Relaxed structures from a DFT study of gaseous GeH(OMe)3; name: trimethoxygermane

They can include metastable forms and fragments. An ion may have rearranged or come apart. Learned potentials proposed many of the starting structures.

The neutral form of GeH(OMe)3 (3 C, 1 Ge, 10 H and 3 O atoms, singlet), relaxed in ωB97X-D3(BJ):
17
pbc="F F F"
Ge 0.519 1.002 -0.406
H 1.25 2.016 -1.28
C -2.07 0.097 -0.329
O -1.129 0.892 -1.033
H -2.377 0.578 0.617
H -1.673 -0.908 -0.097
H -2.964 -0.022 -0.961
C 1.213 -1.342 -1.641
O 1.223 -0.622 -0.418
H 1.687 -2.321 -1.467
H 1.782 -0.82 -2.432
H 0.186 -1.51 -2.01
C 0.467 0.548 2.325
O 0.563 1.504 1.276
H 0.677 1.067 3.272
H 1.191 -0.273 2.199
H -0.546 0.113 2.386

The cation of GeH(OMe)3 (3 C, 1 Ge, 10 H and 3 O atoms, charge +1, doublet), relaxed in ωB97X-D3(BJ):
17
pbc="F F F"
Ge 0.634 0.712 -0.277
H 1.186 1.822 -1.15
C -2.351 0.751 -0.425
O -1.181 0.562 -1.111
H -2.957 1.476 -1.023
H -2.223 1.055 0.623
H -2.952 -0.183 -0.551
C 1.745 -1.445 -1.643
O 1.135 -0.922 -0.443
H 2.357 -2.305 -1.34
H 2.391 -0.697 -2.13
H 0.967 -1.778 -2.344
C 0.254 0.135 2.409
O 0.219 1.11 1.339
H 1.257 -0.303 2.504
H -0.479 -0.667 2.234
H -0.001 0.676 3.329

The anion of GeH(OMe)3 (3 C, 1 Ge, 10 H and 3 O atoms, charge -1, doublet), relaxed in ωB97X-D3(BJ):
17
pbc="F F F"
Ge -0.204 0.921 -0.387
H 0.654 1.812 -1.352
C -2.545 -0.318 -1.423
O -1.612 0.687 -1.67
H -2.982 -0.259 -0.4
H -2.113 -1.335 -1.529
H -3.389 -0.234 -2.14
C 1.802 -1.011 -0.522
O 0.423 -0.804 -0.584
H 2.02 -2.078 -0.736
H 2.234 -0.767 0.469
H 2.356 -0.402 -1.268
C 0.662 0.741 2.33
O 0.936 1.369 1.119
H 1.291 1.176 3.135
H 0.865 -0.353 2.309
H -0.399 0.856 2.646
